Relaxed structures: Pm-3m ScRh3(100) on Fm-3m CaO(100)

4 cells of ScRh3(100) on 5 of CaO(100), with [001] along [01-3]; the film is strained by −2.6% and −2.6% in the plane and +3.0% along its normal. The learned potential PET-MAD placed the film on the substrate, for up to three pairs of terminations. DFT then relaxed up to 6 Å on each side of the interface, with the rest of the substrate held and the rest of the film rigid, and the same atoms of each slab alone.

The interface (40 Ca, 40 O, 36 Rh and 12 Sc atoms), relaxed in r2SCAN+rVV10:
128
Lattice="3.3892 6.7783 0 -6.7783 3.3892 0 0 0 43.2" pbc="T T F"
Ca -1.694 1.692 6.955
O -3.39 3.386 6.986
O -0.001 3.386 6.986
Ca -5.083 5.081 6.955
Ca -1.694 5.081 6.955
Ca 1.696 5.081 6.955
O -3.39 6.775 6.986
O -0.001 6.775 6.986
O 3.389 6.775 6.986
Ca -1.694 8.47 6.955
O -1.695 1.694 9.331
Ca -6.778 3.388 9.32
Ca -3.389 3.388 9.32
Ca 0.001 3.388 9.32
O -5.085 5.084 9.331
O -1.695 5.084 9.331
O 1.694 5.084 9.331
Ca -3.389 6.777 9.32
Ca 0.001 6.777 9.32
O -1.695 8.473 9.331
O 0 0 11.712
Ca -1.695 1.695 11.712
O -3.389 3.389 11.712
O 0 3.389 11.712
Ca -5.084 5.084 11.712
Ca -1.695 5.084 11.712
Ca 1.695 5.084 11.712
O -3.389 6.778 11.712
O 0 6.778 11.712
Ca -1.695 8.473 11.712
Ca 0 0 14.109
O -1.695 1.695 14.109
Ca -3.389 3.389 14.109
Ca 0 3.389 14.109
O -5.084 5.084 14.109
O -1.695 5.084 14.109
O 1.695 5.084 14.109
Ca -3.389 6.778 14.109
Ca 0 6.778 14.109
O -1.695 8.473 14.109
O 0 0 16.505
Ca -1.695 1.695 16.505
O -3.389 3.389 16.505
O 0 3.389 16.505
Ca -5.084 5.084 16.505
Ca -1.695 5.084 16.505
Ca 1.695 5.084 16.505
O -3.389 6.778 16.505
O 0 6.778 16.505
Ca -1.695 8.473 16.505
Ca 0 0 18.902
O -1.695 1.695 18.902
Ca -3.389 3.389 18.902
Ca 0 3.389 18.902
O -5.084 5.084 18.902
O -1.695 5.084 18.902
O 1.695 5.084 18.902
Ca -3.389 6.778 18.902
Ca 0 6.778 18.902
O -1.695 8.473 18.902
Ca -1.695 1.694 21.291
O -6.777 3.39 21.288
O -3.4 3.378 21.29
O 0.013 3.378 21.291
Ca -5.084 5.085 21.291
Ca -1.693 5.084 21.263
Ca 1.697 5.083 21.291
O -3.4 6.791 21.291
O 0.013 6.791 21.291
Ca -1.692 8.475 21.291
O -1.692 5.085 23.498
O -1.69 1.647 23.674
Ca -6.776 3.391 23.66
Ca -3.377 3.411 23.678
Ca -0.019 3.399 23.679
O -5.129 5.083 23.674
O 1.746 5.087 23.676
Ca -3.366 6.769 23.678
Ca -0.007 6.758 23.679
O -1.694 8.523 23.675
Rh -1.406 1.494 25.946
Rh -5.277 4.804 25.945
Rh 1.904 5.365 25.941
Rh -1.968 8.674 25.941
Rh -2.834 3.601 26.435
Rh -0.198 3.936 26.437
Rh -3.172 6.235 26.435
Rh -0.538 6.571 26.437
Sc -6.768 3.389 27.776
Sc -3.38 1.697 28.154
Sc -5.074 6.78 28.155
Rh -0.894 2.476 28.392
Rh -4.293 4.296 28.392
Sc -1.684 5.085 28.402
Rh 0.923 5.875 28.391
Rh -2.474 7.692 28.391
Rh 0.789 1.689 30.241
Rh -5.08 2.613 30.241
Rh 1.711 7.557 30.241
Rh -4.157 8.481 30.241
Rh -2.529 3.35 30.308
Rh 0.051 4.24 30.308
Rh -3.42 5.93 30.308
Rh -0.839 6.821 30.308
Sc -3.38 1.697 32.27
Rh -0.837 2.543 32.287
Sc -6.769 3.391 32.27
Rh -4.226 4.238 32.287
Sc -1.685 5.086 32.27
Rh 0.858 5.932 32.287
Sc -5.075 6.781 32.27
Rh -2.531 7.627 32.287
Rh -1.683 0.847 34.267
Rh -5.072 2.541 34.267
Rh -2.53 3.389 34.267
Rh 0.012 4.236 34.267
Rh -5.92 5.084 34.267
Rh -3.377 5.93 34.267
Rh -0.836 6.778 34.267
Rh -4.225 8.473 34.267
Rh -0.832 2.544 36.226
Rh -4.221 4.239 36.226
Rh 0.863 5.933 36.226
Rh -2.526 7.628 36.226
Sc -3.376 1.697 36.253
Sc -6.766 3.392 36.253
Sc -1.682 5.086 36.253
Sc -5.071 6.781 36.253

The strained slab of Pm-3m ScRh3(100) alone (36 Rh and 12 Sc atoms), relaxed in r2SCAN+rVV10:
48
Lattice="3.3892 6.7783 0 -6.7783 3.3892 0 0 0 24" pbc="T T F"
Rh -3.259 3.558 6.943
Rh -0.469 3.661 6.944
Rh 1.825 5.253 6.943
Rh -2.164 8.745 6.943
Rh -1.675 1.167 7.127
Rh -5.72 4.828 7.127
Rh -3.37 6.251 7.126
Rh -0.636 6.522 7.127
Sc -3.453 1.839 8.922
Sc 1.631 3.534 8.922
Sc -1.655 4.92 8.922
Sc -3.35 10.003 8.922
Rh -0.776 2.424 9.196
Rh -4.247 4.363 9.196
Rh 0.837 6.057 9.196
Rh -2.47 7.508 9.196
Rh -5.053 2.564 11.051
Rh -2.5 3.379 11.051
Rh 0.031 4.259 11.051
Rh -5.92 5.094 11.076
Rh -3.371 5.919 11.076
Rh -0.836 6.789 11.076
Rh 1.713 7.614 11.076
Rh -4.195 8.463 11.051
Sc -3.376 1.694 13.049
Sc -6.765 3.389 13.049
Sc -1.681 5.083 13.049
Sc -5.07 6.778 13.049
Rh -0.832 2.541 13.066
Rh -4.222 4.235 13.066
Rh 0.862 5.93 13.066
Rh -2.527 7.624 13.066
Rh -1.678 0.844 15.046
Rh -5.068 2.539 15.046
Rh -2.526 3.387 15.046
Rh 0.016 4.233 15.046
Rh -5.915 5.082 15.046
Rh -3.373 5.928 15.046
Rh -0.831 6.776 15.046
Rh -4.221 8.471 15.046
Sc -3.372 1.695 17.032
Rh -0.828 2.542 17.005
Sc -6.761 3.389 17.032
Rh -4.217 4.236 17.005
Sc -1.677 5.084 17.032
Rh 0.867 5.931 17.005
Sc -5.067 6.778 17.032
Rh -2.522 7.626 17.005

The interface (40 Ca, 40 O, 36 Rh and 12 Sc atoms), relaxed in r2SCAN+rVV10:
128
Lattice="3.3892 6.7783 0 -6.7783 3.3892 0 0 0 43.2" pbc="T T F"
Ca -1.694 1.692 6.949
Ca -5.083 5.081 6.949
Ca -1.694 5.081 6.949
Ca 1.696 5.081 6.949
Ca -1.694 8.47 6.949
O -3.39 3.386 6.98
O -0.001 3.386 6.98
O -3.39 6.775 6.98
O -0.001 6.775 6.98
O 3.389 6.775 6.98
O -1.695 1.694 9.325
Ca -6.778 3.388 9.315
Ca -3.389 3.388 9.315
Ca 0.001 3.388 9.315
O -5.085 5.084 9.325
O -1.695 5.084 9.325
O 1.694 5.084 9.325
Ca -3.389 6.777 9.315
Ca 0.001 6.777 9.315
O -1.695 8.473 9.325
O 0 0 11.707
Ca -1.695 1.695 11.707
O -3.389 3.389 11.707
O 0 3.389 11.707
Ca -5.084 5.084 11.707
Ca -1.695 5.084 11.707
Ca 1.695 5.084 11.707
O -3.389 6.778 11.707
O 0 6.778 11.707
Ca -1.695 8.473 11.707
Ca 0 0 14.104
O -1.695 1.695 14.104
Ca -3.389 3.389 14.104
Ca 0 3.389 14.104
O -5.084 5.084 14.104
O -1.695 5.084 14.104
O 1.695 5.084 14.104
Ca -3.389 6.778 14.104
Ca 0 6.778 14.104
O -1.695 8.473 14.104
O 0 0 16.5
Ca -1.695 1.695 16.5
O -3.389 3.389 16.5
O 0 3.389 16.5
Ca -5.084 5.084 16.5
Ca -1.695 5.084 16.5
Ca 1.695 5.084 16.5
O -3.389 6.778 16.5
O 0 6.778 16.5
Ca -1.695 8.473 16.5
Ca 0 0 18.897
O -1.695 1.695 18.897
Ca -3.389 3.389 18.897
Ca 0 3.389 18.897
O -5.084 5.084 18.897
O -1.695 5.084 18.897
O 1.695 5.084 18.897
Ca -3.389 6.778 18.897
Ca 0 6.778 18.897
O -1.695 8.473 18.897
Ca -1.694 8.473 21.231
Ca -1.691 1.676 21.302
O -3.361 3.396 21.288
O 0.001 3.39 21.273
Ca -5.081 5.074 21.284
Ca -1.696 5.093 21.284
Ca 1.692 5.102 21.302
O -3.416 6.772 21.288
O 0.023 6.771 21.281
O 3.367 6.786 21.281
O -1.694 8.473 23.423
Ca 0.001 3.39 23.585
O -1.712 5.045 23.636
O -5.064 5.123 23.635
Ca -3.411 3.39 23.672
Ca -3.366 6.778 23.672
Ca -0.095 6.861 23.728
Ca -3.292 10.085 23.728
O -1.601 1.691 23.805
O 1.603 5.09 23.805
Rh -1.484 4.724 25.858
Rh -5.292 5.443 25.856
Sc -1.295 1.741 25.951
Sc 1.299 5.041 25.951
Rh -0.115 7.494 26.609
Rh -3.27 9.458 26.609
Sc -4.056 3.414 26.804
Sc -2.717 6.76 26.804
Rh 0.007 3.391 27.832
Rh -5.995 4.431 28.433
Rh -0.778 5.739 28.432
Rh 1.696 6.782 28.384
Rh -2.398 2.55 28.483
Rh -4.371 7.628 28.485
Rh -3.387 5.088 28.608
Rh -1.691 8.476 28.56
Sc -0.835 1.739 30.478
Sc -4.248 3.358 30.485
Rh -1.7 4.253 30.483
Sc 0.84 5.048 30.479
Rh -5.073 5.923 30.483
Sc -2.524 6.818 30.485
Rh 0.03 7.593 30.474
Rh -3.414 9.361 30.475
Rh -2.54 2.546 32.478
Rh 0.003 3.394 32.477
Rh -5.929 4.24 32.478
Rh -3.386 5.088 32.477
Rh -0.845 5.935 32.478
Rh 1.698 6.783 32.477
Rh -4.234 7.629 32.478
Rh -1.692 8.478 32.477
Sc -0.844 1.702 34.444
Sc -4.233 3.397 34.444
Sc 0.851 5.092 34.444
Sc -2.538 6.786 34.444
Rh -1.691 4.243 34.467
Rh -5.081 5.937 34.467
Rh 0.003 7.632 34.467
Rh -3.386 9.326 34.467
Rh -2.538 2.544 36.373
Rh 0.006 3.394 36.372
Rh -5.927 4.239 36.373
Rh -3.383 5.088 36.372
Rh -0.844 5.933 36.373
Rh 1.7 6.783 36.372
Rh -4.233 7.628 36.373
Rh -1.689 8.477 36.372

The strained slab of Pm-3m ScRh3(100) alone (36 Rh and 12 Sc atoms), relaxed in r2SCAN+rVV10:
48
Lattice="3.3892 6.7783 0 -6.7783 3.3892 0 0 0 23.04" pbc="T T F"
Sc -0.844 1.696 6.463
Sc -4.233 3.391 6.463
Sc 0.851 5.085 6.463
Sc -2.538 6.78 6.463
Rh -1.691 4.238 6.662
Rh -5.08 5.932 6.662
Rh 0.004 7.627 6.662
Rh -3.385 9.321 6.662
Rh -2.538 2.543 8.562
Rh 0.004 3.39 8.562
Rh -5.927 4.238 8.562
Rh -3.385 5.085 8.562
Rh -0.844 5.932 8.562
Rh 1.698 6.78 8.562
Rh -4.233 7.627 8.562
Rh -1.691 8.474 8.562
Sc -0.844 1.696 10.546
Sc -4.233 3.391 10.546
Sc 0.851 5.085 10.546
Sc -2.538 6.78 10.546
Rh -1.691 4.238 10.591
Rh -5.08 5.932 10.591
Rh 0.003 7.627 10.591
Rh -3.386 9.321 10.591
Rh -2.539 2.542 12.562
Rh 0.004 3.391 12.561
Rh -5.928 4.237 12.562
Rh -3.385 5.085 12.561
Rh -0.844 5.932 12.562
Rh 1.698 6.78 12.561
Rh -4.234 7.626 12.562
Rh -1.691 8.475 12.561
Sc -0.843 1.699 14.528
Sc -4.232 3.394 14.528
Sc 0.852 5.089 14.528
Sc -2.538 6.783 14.528
Rh -1.69 4.24 14.551
Rh -5.08 5.934 14.551
Rh 0.004 7.629 14.551
Rh -3.385 9.323 14.551
Rh -2.537 2.541 16.457
Rh 0.007 3.391 16.456
Rh -5.926 4.236 16.457
Rh -3.382 5.085 16.456
Rh -0.843 5.93 16.457
Rh 1.701 6.78 16.456
Rh -4.232 7.625 16.457
Rh -1.688 8.475 16.456
